Relaxed crystal structures

Pb2Ti3O8 (R-3m), relaxed in r2SCAN:
{"group": "R-3m", "cell": {"a": 5.968, "c": 18.348}, "sites": [["Ti", "9e", 0.5, 0, 0], ["Pb", "6c", 0, 0, 0.1258], ["O", "18h", 0.8206, 0.1794, 0.0562], ["O", "6c", 0, 0, 0.3884]]}

Pb2Hf3O8 (C2/m), relaxed in r2SCAN:
{"group": "C2/m", "cell": {"a": 12.453, "b": 6.413, "c": 5.505, "beta": 110.12}, "sites": [["Pb", "4i", 0.3004, 0, 0.8485], ["Hf", "2a", 0, 0, 0], ["Hf", "4h", 0, 0.2582, 0.5], ["O", "4i", 0.087, 0, 0.3986], ["O", "4i", 0.4017, 0, 0.5509], ["O", "8j", 0.0939, 0.2301, 0.8936]]}

Ti3Sn2O8 (Pbam), relaxed in r2SCAN:
{"group": "Pbam", "cell": {"a": 17.77, "b": 8.968, "c": 5.903}, "sites": [["Ti", "2a", 0, 0, 0], ["Ti", "2b", 0, 0, 0.5], ["Ti", "8i", 0.1453, 0.0518, 0.2504], ["Sn", "4g", 0.3003, 0.2078, 0], ["Sn", "4h", 0.1904, 0.38, 0.5], ["O", "8i", 0.0562, 0.9103, 0.2514], ["O", "4g", 0.086, 0.1355, 0], ["O", "4h", 0.0872, 0.1408, 0.5], ["O", "8i", 0.214, 0.2139, 0.2514], ["O", "4g", 0.1971, 0.9477, 0], ["O", "4h", 0.1933, 0.943, 0.5]]}

Pb2Ti3O8 (Pbam), relaxed in r2SCAN:
{"group": "Pbam", "cell": {"a": 16.261, "b": 9.866, "c": 5.903}, "sites": [["Ti", "2a", 0, 0, 0], ["Ti", "2b", 0, 0, 0.5], ["Ti", "8i", 0.1537, 0.0972, 0.2495], ["Pb", "4g", 0.3176, 0.2798, 0], ["Pb", "4h", 0.165, 0.4096, 0.5], ["O", "8i", 0.0685, 0.9337, 0.2498], ["O", "4g", 0.0784, 0.1498, 0], ["O", "4h", 0.079, 0.1534, 0.5], ["O", "8i", 0.2106, 0.258, 0.2514], ["O", "4g", 0.2131, 1.0096, 0], ["O", "4h", 0.2108, 1.0096, 0.5]]}

Rb3W2O8 (C2/m), relaxed in r2SCAN:
{"group": "C2/m", "cell": {"a": 10.473, "b": 6.419, "c": 7.839, "beta": 109.86}, "sites": [["Rb", "2a", 0, 0, 0], ["Rb", "4i", 0.1898, 0, 0.5858], ["W", "4i", 0.4344, 0, 0.2084], ["O", "4i", 0.2788, 0, 0.2477], ["O", "4i", 0.3872, 0, 0.9565], ["O", "8j", 0.0226, 0.2723, 0.3093]]}

Rb2BaW2O8 (R-3m), relaxed in r2SCAN:
{"group": "R-3m", "cell": {"a": 6.11, "c": 22.181}, "sites": [["Rb", "6c", 0, 0, 0.1957], ["Ba", "3a", 0, 0, 0], ["W", "6c", 0, 0, 0.401], ["O", "6c", 0, 0, 0.3212], ["O", "18h", 0.1597, 0.8403, 0.5735]]}

Rb3W2O8 (C2/m), relaxed in HSE06:
{"group": "C2/m", "cell": {"a": 10.678, "b": 6.523, "c": 7.932, "beta": 111.07}, "sites": [["Rb", "2a", 0, 0, 0], ["Rb", "4i", 0.1877, 0, 0.584], ["W", "4i", 0.437, 0, 0.2033], ["O", "4i", 0.2826, 0, 0.2331], ["O", "4i", 0.3908, 0, 0.9529], ["O", "8j", 0.0226, 0.2763, 0.3066]]}

Tl3W2O8 (R-3m), relaxed in r2SCAN:
{"group": "R-3m", "cell": {"a": 6.081, "c": 21.406}, "sites": [["Tl", "3a", 0, 0, 0], ["Tl", "6c", 0, 0, 0.1894], ["W", "6c", 0, 0, 0.3931], ["O", "6c", 0, 0, 0.3114], ["O", "18h", 0.1614, 0.8386, 0.5802]]}

Rb3W2O8 (C2/c), relaxed in r2SCAN:
{"group": "C2/c", "cell": {"a": 15.457, "b": 6.426, "c": 10.843, "beta": 105.35}, "sites": [["Rb", "4e", 0, 0.7243, 0.25], ["Rb", "8f", 0.1971, 0.3121, 0.1585], ["W", "8f", 0.099, 0.8279, 0.9677], ["O", "8f", 0.9757, 0.8778, 0.9277], ["O", "8f", 0.1104, 0.6154, 0.8711], ["O", "8f", 0.1456, 0.7511, 0.1284], ["O", "8f", 0.1581, 0.0403, 0.927]]}

Rb3W2O8 (P2/c), relaxed in r2SCAN:
{"group": "P2/c", "cell": {"a": 8.432, "b": 6.179, "c": 10.94, "beta": 118.27}, "sites": [["Rb", "2e", 0, 0.74, 0.25], ["Rb", "4g", 0.5925, 0.2736, 0.9539], ["W", "4g", 0.7943, 0.8104, 0.8582], ["O", "4g", 0.0413, 0.8571, 0.9578], ["O", "4g", 0.7612, 0.5824, 0.7519], ["O", "4g", 0.6968, 0.7543, 0.9666], ["O", "4g", 0.6882, 0.0316, 0.7486]]}

Rb3W2O8 (P-1), relaxed in r2SCAN:
{"group": "P-1", "cell": {"a": 6.991, "b": 7.468, "c": 9.722, "alpha": 75.89, "beta": 76.74, "gamma": 82.8}, "sites": [["Rb", "2i", 0.0815, 0.2483, 0.4561], ["Rb", "2i", 0.1842, 0.3475, 0.065], ["Rb", "2i", 0.284, 0.9817, 0.7889], ["W", "2i", 0.2648, 0.7986, 0.1923], ["W", "2i", 0.4611, 0.5337, 0.6605], ["O", "2i", 0.1176, 0.9775, 0.2684], ["O", "2i", 0.1491, 0.7417, 0.0669], ["O", "2i", 0.2077, 0.598, 0.7029], ["O", "2i", 0.2189, 0.6069, 0.3494], ["O", "2i", 0.4108, 0.0164, 0.0513], ["O", "2i", 0.4464, 0.3212, 0.2547], ["O", "2i", 0.4503, 0.3404, 0.5315], ["O", "2i", 0.4619, 0.3025, 0.8112]]}
